Relaxed surfaces of MgCo2Ge2 (I4/mmm)

Miller indices refer to the conventional cell with roughly a = 3.9 Å, c = 9.7 Å. A slab's termination, or an adsorbate's site, needn't be the most stable one. Unless it was free, the lattice is the bulk crystal's, which may come from another functional.

A (001) slab with C added as an adsorbate (1 C, 8 Co, 8 Ge and 4 Mg atoms), relaxed in RPBE with the first 13 atoms held:
21
Lattice="5.5617 0 0 0 5.5617 0 0 0 24.3824" pbc="T T F"
Mg 0 0 6.611
Ge 2.781 0 7.118
Ge 0 2.781 7.118
Co 1.401 1.401 8.45
Co 4.161 1.401 8.45
Co 1.401 4.161 8.45
Co 4.161 4.161 8.45
Ge 0 0 9.692
Ge 2.781 2.781 9.695
Mg 2.781 0 10.941
Mg 0 2.781 10.941
Ge 0 0 12.187
Ge 2.781 2.781 12.19
Co 1.475 1.308 13.432
Co 1.475 4.254 13.432
Co 4.116 1.32 13.507
Co 4.116 4.242 13.507
C 2.716 0 13.981
Ge 0.044 2.781 14.774
Mg 2.796 2.781 15.447
Ge 3.67 0 15.777

A (001) slab with CH3 added as an adsorbate (1 C, 8 Co, 8 Ge, 3 H and 4 Mg atoms), relaxed in RPBE with the first 13 atoms held:
24
Lattice="5.5617 0 0 0 5.5617 0 0 0 24.3824" pbc="T T F"
Mg 0 0 6.611
Ge 2.781 0 7.118
Ge 0 2.781 7.118
Co 1.401 1.401 8.45
Co 4.161 1.401 8.45
Co 1.401 4.161 8.45
Co 4.161 4.161 8.45
Ge 0 0 9.692
Ge 2.781 2.781 9.695
Mg 2.781 0 10.941
Mg 0 2.781 10.941
Ge 0 0 12.187
Ge 2.781 2.781 12.19
Co 1.389 1.389 13.42
Co 4.172 1.389 13.42
Co 1.389 4.173 13.42
Co 4.172 4.173 13.42
Ge 2.78 0 14.683
Ge 5.56 2.781 14.681
Mg 2.782 2.781 15.669
C 2.792 2.781 17.804
H 3.309 1.888 18.186
H 1.763 2.781 18.193
H 3.309 3.673 18.186

A (001) slab (8 Co, 8 Ge and 4 Mg atoms), relaxed in RPBE with the first 13 atoms held:
20
Lattice="5.5617 0 0 0 5.5617 0 0 0 24.3824" pbc="T T F"
Mg 0 0 6.611
Ge 2.781 0 7.118
Ge 0 2.781 7.118
Co 1.401 1.401 8.45
Co 4.161 1.401 8.45
Co 1.401 4.161 8.45
Co 4.161 4.161 8.45
Ge 0 0 9.692
Ge 2.781 2.781 9.695
Mg 2.781 0 10.941
Mg 0 2.781 10.941
Ge 0 0 12.187
Ge 2.781 2.781 12.19
Co 1.38 1.38 13.434
Co 4.182 1.38 13.434
Co 1.38 4.182 13.434
Co 4.182 4.182 13.434
Ge 2.781 0 14.766
Ge 0 2.781 14.766
Mg 2.781 2.781 15.27
